Relaxed structures: Pm-3m CoAl(110) on Fm-3m Co2MnSi(110)

2 cells of CoAl(110) on 1 of Co2MnSi(110), with [1-10] along [1-10]; the film is strained by −1.1% and −1.1% in the plane and +0.5% along its normal. The learned potential PET-MAD placed the film on the substrate, for up to three pairs of terminations. DFT then relaxed up to 6 Å on each side of the interface, with the rest of the substrate held and the rest of the film rigid, and the same atoms of each slab alone.

The interface (12 Al, 24 Co, 6 Mn and 6 Si atoms), relaxed in r2SCAN+rVV10:
48
Lattice="3.9407 0 0 0 5.573 0 0 0 35.84" pbc="T T F"
Si 1.97 0 6.982
Co 0 1.393 6.982
Mn 1.97 2.787 6.982
Co 0 4.18 6.982
Mn 0 0 8.952
Co 1.97 1.393 8.952
Si 0 2.787 8.952
Co 1.97 4.18 8.952
Si 1.97 0 10.922
Co 0 1.393 10.922
Mn 1.97 2.787 10.922
Co 0 4.18 10.922
Mn 3.939 0 12.893
Co 1.969 1.391 12.891
Si 3.94 2.787 12.89
Co 1.969 4.182 12.891
Si 1.971 0 14.868
Co 0.001 1.39 14.859
Mn 1.972 2.787 14.851
Co 0.001 4.183 14.859
Mn 3.94 0 16.834
Co 1.97 1.422 16.82
Si 3.94 2.787 16.821
Co 1.97 4.151 16.82
Al 1.969 0 18.804
Co 3.939 1.418 18.817
Al 1.969 2.787 18.847
Co 3.939 4.155 18.817
Al 3.939 0 20.823
Co 1.969 1.39 20.85
Al 3.939 2.787 20.837
Co 1.969 4.183 20.85
Al 1.969 0 22.849
Co 3.939 1.392 22.842
Al 1.969 2.787 22.848
Co 3.939 4.181 22.842
Co 1.969 1.393 24.847
Co 1.969 4.18 24.847
Al 3.939 0 24.859
Al 3.939 2.787 24.859
Co 3.939 1.393 26.814
Co 3.939 4.179 26.814
Al 1.969 0 26.857
Al 1.969 2.787 26.857
Co 1.968 1.393 28.755
Co 1.968 4.179 28.755
Al 3.939 0.002 28.929
Al 3.939 2.788 28.929

The strained slab of Pm-3m CoAl(110) alone (12 Al and 12 Co atoms), relaxed in r2SCAN+rVV10:
24
Lattice="3.9407 0 0 0 5.573 0 0 0 24" pbc="T T F"
Al 1.967 0.001 6.876
Al 1.967 2.787 6.876
Co 3.937 1.394 7.077
Co 3.937 4.18 7.077
Al 3.938 0.001 8.983
Co 1.967 1.394 9.009
Al 3.938 2.787 8.983
Co 1.967 4.18 9.009
Al 1.967 0.001 10.986
Co 3.938 1.394 10.999
Al 1.967 2.787 10.986
Co 3.938 4.18 10.999
Al 3.937 0.001 13.001
Co 1.967 1.394 12.989
Al 3.937 2.787 13.001
Co 1.967 4.18 12.989
Al 1.967 0.001 14.999
Co 3.938 1.393 14.957
Al 1.967 2.787 14.999
Co 3.938 4.18 14.957
Co 1.967 1.393 16.898
Co 1.967 4.18 16.898
Al 3.937 0.002 17.072
Al 3.937 2.789 17.072
